Relaxed structures: Ti8N4O

One point defect at a time was put into Ti8N4O: Ti vacancy (next to 3 N and 1 O); Ti vacancy (next to 3 N); Ti vacancy (next to 1 N and 2 O). The perfect cell has 26 atoms. Its lattice was held, and the atoms relaxed.

A neutral Ti vacancy (next to 3 N and 1 O) in Ti8N4O (P-4m2), 26-atom cell, relaxed in r2SCAN:
25
Lattice="4.191 4.191 0 -4.191 4.191 0 0 -4.191 8.5155" pbc="T T T"
O 0 4.191 0.03
Ti 0 2.059 0.135
Ti 0 6.323 0.135
N 0 2.095 2.117
Ti 0 4.191 2.122
N 0 6.287 2.117
Ti -2.095 2.095 2.169
Ti 2.095 2.095 2.169
Ti 0 2.067 4.089
Ti 0 6.315 4.089
N -2.095 2.095 4.244
N 2.095 2.095 4.244
N 0 4.191 4.237
N 0 0 4.344
Ti -2.059 0 4.391
Ti 2.059 0 4.391
Ti -2.095 2.095 6.329
Ti 2.095 2.095 6.329
N -2.094 0 6.383
Ti 0 0 6.441
N 2.094 0 6.383
Ti 0 4.191 6.361
Ti -2.13 0 8.423
Ti 2.13 0 8.423
O 0 4.191 8.483

A neutral Ti vacancy (next to 3 N and 1 O) in Ti8N4O (P-4m2), 26-atom cell, relaxed in PBEsol:
25
Lattice="4.1631 4.1631 0 -4.1631 4.1631 0 0 -4.1631 8.4564" pbc="T T T"
O 0 4.163 0.026
Ti 0 2.055 0.134
Ti 0 6.271 0.134
N 0 2.065 2.098
Ti 0 4.163 2.106
N 0 6.261 2.098
Ti -2.082 2.082 2.162
Ti 2.082 2.082 2.162
Ti 0 2.057 4.062
Ti 0 6.269 4.062
N -2.082 2.082 4.216
N 2.082 2.082 4.216
N 0 4.163 4.207
N 0 0 4.303
Ti -2.043 0 4.361
Ti 2.043 0 4.361
N -2.08 0 6.343
N 2.08 0 6.343
Ti -2.082 2.082 6.277
Ti 2.082 2.082 6.277
Ti 0 4.163 6.321
Ti 0 0 6.393
Ti -2.12 0 8.361
Ti 2.12 0 8.361
O 0 4.163 8.437

A neutral Ti vacancy (next to 3 N) in Ti8N4O (P-4m2), 26-atom cell, relaxed in r2SCAN:
25
Lattice="4.191 4.191 0 -4.191 4.191 0 0 -4.191 8.5155" pbc="T T T"
O 0 0 0.022
O 0 4.191 0.022
Ti -0.154 2.095 0.166
Ti 0.154 6.286 0.166
Ti 0 0 2.117
N -0.006 2.095 2.127
Ti 0 4.191 2.117
N 0.006 6.286 2.127
Ti 2.095 2.095 2.172
Ti -0.026 2.095 4.084
Ti 0.026 6.286 4.084
N 0 0 4.231
N 2.095 2.095 4.238
N 0 4.191 4.231
N -2.095 2.095 4.343
Ti -2.095 0.039 4.387
Ti 2.095 -0.039 4.387
Ti 2.095 2.095 6.317
N -2.095 0.003 6.367
Ti 0 0 6.402
N 2.095 -0.003 6.367
Ti -2.095 2.095 6.351
Ti 0 4.191 6.402
Ti 2.095 -0.178 8.382
Ti -2.095 0.178 8.382

A neutral Ti vacancy (next to 3 N) in Ti8N4O (P-4m2), 26-atom cell, relaxed in PBEsol:
25
Lattice="4.1631 4.1631 0 -4.1631 4.1631 0 0 -4.1631 8.4564" pbc="T T T"
O 0 0 0.02
O 0 4.163 0.02
Ti -0.131 2.082 0.165
Ti 0.131 6.245 0.165
Ti 0 0 2.104
N -0.013 2.082 2.11
Ti 0 4.163 2.104
N 0.013 6.245 2.11
Ti 2.082 2.082 2.166
Ti -0.023 2.082 4.06
Ti 0.023 6.245 4.06
N 0 0 4.205
N 2.082 2.082 4.206
N 0 4.163 4.205
N -2.082 2.082 4.301
Ti -2.082 0.042 4.356
Ti 2.082 -0.042 4.356
N -2.082 0.003 6.33
N 2.082 -0.003 6.33
Ti -2.082 2.082 6.304
Ti 2.082 2.082 6.264
Ti 0 0 6.353
Ti 0 4.163 6.353
Ti 2.082 -0.138 8.328
Ti -2.082 0.138 8.328

A neutral Ti vacancy (next to 1 N and 2 O) in Ti8N4O (P-4m2), 26-atom cell, relaxed in r2SCAN:
25
Lattice="4.191 4.191 0 -4.191 4.191 0 0 -4.191 8.5155" pbc="T T T"
O 0 0.01 0.014
O 0 4.181 0.014
Ti 0 2.095 0.105
Ti 0 -0.024 2.081
N 0 2.095 2.121
Ti 0 4.215 2.081
N 0 6.286 2.127
Ti -2.136 2.095 2.165
Ti 2.136 2.095 2.165
Ti 0 2.096 4.129
N 0 0.023 4.236
N -2.109 2.095 4.238
N 2.109 2.095 4.238
N 0 4.168 4.236
Ti 0 6.286 4.161
Ti -2.095 0 4.395
Ti 2.095 0 4.395
Ti -2.275 2.095 6.3
Ti 2.275 2.095 6.3
N -2.095 0 6.41
N 2.095 0 6.41
Ti 0 0.119 6.447
Ti 0 4.072 6.447
Ti -2.095 0 8.432
Ti 2.095 0 8.432

A neutral Ti vacancy (next to 1 N and 2 O) in Ti8N4O (P-4m2), 26-atom cell, relaxed in PBEsol:
25
Lattice="4.1631 4.1631 0 -4.1631 4.1631 0 0 -4.1631 8.4564" pbc="T T T"
O 0 0.008 0.012
O 0 4.156 0.012
Ti 0 2.082 0.115
Ti 0 -0.015 2.074
N 0 2.082 2.104
Ti 0 4.179 2.074
N 0 6.245 2.092
Ti -2.124 2.082 2.157
Ti 2.124 2.082 2.157
Ti 0 2.082 4.094
Ti 0 6.245 4.121
N 0 0.015 4.214
N -2.091 2.082 4.211
N 2.091 2.082 4.211
N 0 4.148 4.214
Ti -2.082 0 4.365
Ti 2.082 0 4.365
Ti -2.216 2.082 6.256
Ti 2.216 2.082 6.256
N -2.082 0 6.366
N 2.082 0 6.366
Ti 0 0.096 6.399
Ti 0 4.067 6.399
Ti -2.082 0 8.369
Ti 2.082 0 8.369
